Relaxed structures: P63/mmc InSe(0001) on Fm-3m Tl2PtCl6(111)

3 cells of InSe(0001) on 1 of Tl2PtCl6(111), with [01-10] along [10-1]; the film is strained by −1.7% and −1.7% in the plane and +1.1% along its normal. The learned potential PET-MAD placed the film on the substrate, for up to three pairs of terminations. DFT then relaxed up to 6 Å on each side of the interface, with the rest of the substrate held and the rest of the film rigid, and the same atoms of each slab alone.

The interface (24 Cl, 18 In, 4 Pt, 18 Se and 8 Tl atoms), relaxed in r2SCAN+rVV10:
72
Lattice="6.8572 0 0 -3.4286 5.9385 0 0 0 60.48" pbc="T T F"
Cl 1.657 0.954 7.657
Cl 5.207 0.952 7.657
Cl 3.431 4.026 7.661
Tl 0.015 3.957 7.758
Pt -3.427 5.936 8.992
Cl -0.006 1.898 10.356
Tl 3.428 1.979 10.412
Cl -1.787 4.986 10.361
Cl 1.783 4.987 10.352
Tl 0 0 13.235
Cl 3.429 0.079 13.291
Cl 1.783 2.93 13.291
Cl 5.074 2.93 13.291
Pt 3.429 1.98 14.635
Cl 1.783 1.029 15.978
Cl 5.074 1.029 15.978
Cl 3.429 3.88 15.978
Tl 0 3.959 16.035
Tl 3.429 1.98 18.834
Cl 0 2.059 18.89
Cl -1.646 4.909 18.89
Cl 1.646 4.909 18.89
Pt 0 3.959 20.234
Tl 0 0 21.633
Cl -1.646 3.009 21.577
Cl 1.646 3.009 21.577
Cl 0 5.859 21.577
Cl 1.648 0.929 24.498
Cl 5.246 0.923 24.515
Tl 0.026 3.943 24.47
Cl 3.454 4.041 24.491
Pt -3.402 5.915 25.878
Tl 3.453 1.959 26.977
Cl 0.036 1.877 27.218
Cl -1.728 4.945 27.169
Cl 1.815 4.942 27.206
Se 0.174 3.819 30.3
Se -3.258 5.795 30.315
Se 3.6 1.833 30.379
In -0.936 1.836 31.627
In 2.444 3.844 31.626
In -0.989 5.765 31.627
In -0.967 1.832 34.417
In 2.457 3.813 34.413
In -0.968 5.788 34.414
Se 3.603 1.832 35.712
Se 0.174 3.811 35.712
Se -3.254 5.791 35.712
Se -0.966 1.831 38.866
Se 2.463 3.811 38.866
Se -0.966 5.79 38.866
In 3.605 1.831 40.171
In 0.177 3.811 40.171
In -3.252 5.79 40.171
In 3.603 1.833 42.961
In 0.174 3.812 42.961
In -3.254 5.792 42.961
Se -0.968 1.833 44.265
Se 2.46 3.812 44.265
Se -0.968 5.792 44.265
Se 3.603 1.833 47.42
Se 0.174 3.813 47.42
Se -3.255 5.792 47.42
In -0.969 1.833 48.722
In 2.46 3.813 48.722
In -0.969 5.792 48.722
In -0.959 1.828 51.511
In 2.469 3.808 51.511
In -0.959 5.787 51.511
Se 3.613 1.827 52.816
Se 0.184 3.806 52.816
Se -3.244 5.786 52.816

The strained slab of P63/mmc InSe(0001) alone (18 In and 18 Se atoms), relaxed in r2SCAN+rVV10:
36
Lattice="6.8572 0 0 -3.4286 5.9385 0 0 0 35.84" pbc="T T F"
Se 3.619 1.823 6.671
Se 0.189 3.803 6.671
Se -3.239 5.782 6.67
In -0.953 1.823 7.976
In 2.474 3.803 7.976
In -0.954 5.783 7.977
In -0.962 1.827 10.765
In 2.467 3.806 10.765
In -0.962 5.785 10.765
Se 3.609 1.827 12.065
Se 0.181 3.806 12.065
Se -3.248 5.786 12.065
Se -0.959 1.827 15.22
Se 2.469 3.806 15.22
Se -0.959 5.786 15.22
In 3.612 1.827 16.525
In 0.183 3.806 16.525
In -3.245 5.785 16.525
In 3.609 1.828 19.314
In 0.181 3.808 19.314
In -3.248 5.787 19.314
Se -0.962 1.828 20.619
Se 2.467 3.807 20.619
Se -0.962 5.787 20.619
Se 3.609 1.829 23.774
Se 0.181 3.808 23.774
Se -3.248 5.787 23.774
In -0.962 1.828 25.076
In 2.467 3.808 25.076
In -0.962 5.787 25.076
In -0.953 1.824 27.865
In 2.476 3.803 27.865
In -0.953 5.783 27.865
Se 3.619 1.822 29.17
Se 0.191 3.802 29.17
Se -3.238 5.781 29.17
